Relaxed structures from a DFT study of gaseous Ni(dmamp)2; name: bis(1-dimethylamino-2-methyl-2-propoxo)nickel

They can include metastable forms and fragments. An ion may have rearranged or come apart. Learned potentials proposed many of the starting structures.

The neutral form of Ni(dmamp)2 (12 C, 28 H, 2 N, 1 Ni and 2 O atoms, singlet), relaxed in ωB97X-D3(BJ):
45
pbc="F F F"
Ni -0.266 0.29 0.095
O 1.024 1.591 -0.076
C 1.495 1.651 -1.394
C 2.196 2.996 -1.622
C 2.495 0.51 -1.656
C 0.254 1.573 -2.302
N -0.682 0.531 -1.794
C -0.548 -0.744 -2.526
C -2.085 0.978 -1.888
H 1.504 3.824 -1.403
H 3.055 3.08 -0.939
H 2.562 3.101 -2.658
H 3.389 0.667 -1.034
H 2.064 -0.46 -1.362
H 2.811 0.456 -2.712
H -0.264 2.539 -2.225
H 0.487 1.394 -3.366
H -0.861 -0.615 -3.578
H 0.493 -1.083 -2.506
H -1.179 -1.491 -2.028
H -2.725 0.203 -1.449
H -2.208 1.907 -1.316
H -2.366 1.159 -2.942
O -1.615 -0.947 0.288
C -1.329 -1.832 1.334
C -0.312 -2.892 0.874
C -2.62 -2.533 1.774
C -0.804 -0.973 2.499
N 0.149 0.05 1.985
C -0.049 1.351 2.654
C 1.556 -0.357 2.164
H -0.775 -3.52 0.097
H 0.022 -3.547 1.696
H 0.569 -2.414 0.418
H -2.45 -3.224 2.617
H -3.03 -3.108 0.93
H -3.372 -1.786 2.073
H -1.665 -0.434 2.917
H -0.338 -1.556 3.313
H 0.633 2.081 2.2
H 0.145 1.265 3.738
H -1.083 1.686 2.496
H 1.803 -0.414 3.24
H 1.726 -1.339 1.71
H 2.192 0.385 1.665

The cation of Ni(dmamp)2 (12 C, 28 H, 2 N, 1 Ni and 2 O atoms, charge +1, doublet), relaxed in ωB97X-D3(BJ):
45
pbc="F F F"
Ni -0.005 0.204 0.14
O 1.549 0.607 -0.53
C 1.573 1.199 -1.833
C 2.732 2.195 -1.878
C 1.797 0.088 -2.864
C 0.242 1.945 -1.98
N -0.857 1.197 -1.291
C -1.572 0.271 -2.203
C -1.841 2.152 -0.722
H 2.622 2.955 -1.091
H 3.685 1.668 -1.723
H 2.774 2.702 -2.855
H 2.798 -0.344 -2.721
H 1.07 -0.728 -2.754
H 1.737 0.481 -3.89
H 0.334 2.911 -1.466
H -0.038 2.143 -3.027
H -2.065 0.85 -3
H -0.869 -0.435 -2.657
H -2.322 -0.28 -1.624
H -2.639 1.588 -0.227
H -1.344 2.8 0.011
H -2.262 2.772 -1.529
O -1.557 -0.327 0.723
C -1.57 -1.332 1.742
C -1.73 -2.699 1.069
C -2.762 -1.059 2.66
C -0.262 -1.156 2.522
N 0.845 -0.744 1.603
C 1.781 0.165 2.31
C 1.614 -1.903 1.086
H -2.718 -2.756 0.591
H -1.657 -3.514 1.805
H -0.978 -2.862 0.285
H -2.798 -1.791 3.482
H -3.699 -1.136 2.09
H -2.697 -0.048 3.09
H -0.4 -0.332 3.236
H 0.035 -2.052 3.089
H 2.587 0.451 1.625
H 2.199 -0.349 3.19
H 1.244 1.064 2.638
H 2.106 -2.419 1.925
H 0.948 -2.605 0.575
H 2.368 -1.536 0.38

The anion of Ni(dmamp)2 (12 C, 28 H, 2 N, 1 Ni and 2 O atoms, charge -1, doublet), relaxed in ωB97X-D3(BJ):
45
pbc="F F F"
Ni -0.271 0.296 0.098
O 1.146 1.714 -0.139
C 1.535 1.735 -1.456
C 2.265 3.055 -1.79
C 2.503 0.563 -1.755
C 0.276 1.676 -2.378
N -0.669 0.625 -1.979
C -0.518 -0.627 -2.708
C -2.064 1.049 -2.013
H 1.607 3.909 -1.556
H 3.164 3.14 -1.156
H 2.574 3.121 -2.85
H 3.43 0.715 -1.177
H 2.051 -0.377 -1.403
H 2.767 0.468 -2.826
H -0.236 2.642 -2.249
H 0.543 1.58 -3.453
H -0.843 -0.524 -3.769
H 0.529 -0.951 -2.698
H -1.122 -1.396 -2.204
H -2.679 0.258 -1.558
H -2.185 1.96 -1.411
H -2.414 1.25 -3.052
O -1.723 -1.085 0.348
C -1.386 -1.897 1.402
C -0.325 -2.939 0.967
C -2.624 -2.663 1.92
C -0.869 -1.028 2.592
N 0.124 -0.031 2.176
C -0.07 1.279 2.787
C 1.508 -0.452 2.348
H -0.776 -3.61 0.217
H 0.062 -3.553 1.803
H 0.512 -2.419 0.476
H -2.398 -3.312 2.787
H -3.025 -3.291 1.107
H -3.408 -1.944 2.208
H -1.747 -0.48 2.966
H -0.48 -1.648 3.429
H 0.615 1.993 2.306
H 0.114 1.259 3.886
H -1.099 1.62 2.603
H 1.788 -0.507 3.425
H 1.665 -1.44 1.9
H 2.156 0.269 1.828
